Relaxed crystal structures

PbZnTe2 (R3m), relaxed in r2SCAN+rVV10:
{"group": "R3m", "cell": {"a": 4.353, "c": 23.731}, "sites": [["Pb", "3a", 0, 0, 0], ["Te", "3a", 0, 0, 0.2621], ["Zn", "3a", 0, 0, 0.1503], ["Te", "3a", 0, 0, 0.7785]]}

Pb2MgZnTe4 (P3m1), relaxed in r2SCAN+rVV10:
{"group": "P3m1", "cell": {"a": 4.455, "c": 15.515}, "sites": [["Pb", "1a", 0, 0, 0], ["Te", "1c", "2/3", "1/3", 0.1561], ["Zn", "1b", "1/3", "2/3", 0.2116], ["Te", "1b", "1/3", "2/3", 0.3817], ["Pb", "1c", "2/3", "1/3", 0.4876], ["Te", "1a", 0, 0, 0.6459], ["Mg", "1b", "1/3", "2/3", 0.7146], ["Te", "1b", "1/3", "2/3", 0.8942]]}

MgZnGe2Te4 (P3m1), relaxed in r2SCAN+rVV10:
{"group": "P3m1", "cell": {"a": 4.3, "c": 14.613}, "sites": [["Ge", "1a", 0, 0, 0], ["Te", "1c", "2/3", "1/3", 0.1457], ["Zn", "1b", "1/3", "2/3", 0.2102], ["Te", "1b", "1/3", "2/3", 0.3908], ["Ge", "1a", 0, 0, 0.4858], ["Te", "1c", "2/3", "1/3", 0.6338], ["Mg", "1b", "1/3", "2/3", 0.7138], ["Te", "1b", "1/3", "2/3", 0.9057]]}

MgZnGeTe3 (R3m), relaxed in r2SCAN+rVV10:
{"group": "R3m", "cell": {"a": 4.337, "c": 32.876}, "sites": [["Ge", "3a", 0, 0, 0], ["Te", "3a", 0, 0, 0.7316], ["Mg", "3a", 0, 0, 0.4336], ["Te", "3a", 0, 0, 0.5186], ["Zn", "3a", 0, 0, 0.2113], ["Te", "3a", 0, 0, 0.2916]]}

MgZnGeTe3 (P3m1), relaxed in r2SCAN+rVV10:
{"group": "P3m1", "cell": {"a": 4.325, "c": 11.065}, "sites": [["Ge", "1a", 0, 0, 0], ["Te", "1c", "2/3", "1/3", 0.1996], ["Mg", "1a", 0, 0, 0.3052], ["Te", "1a", 0, 0, 0.5583], ["Zn", "1b", "1/3", "2/3", 0.6361], ["Te", "1b", "1/3", "2/3", 0.8757]]}
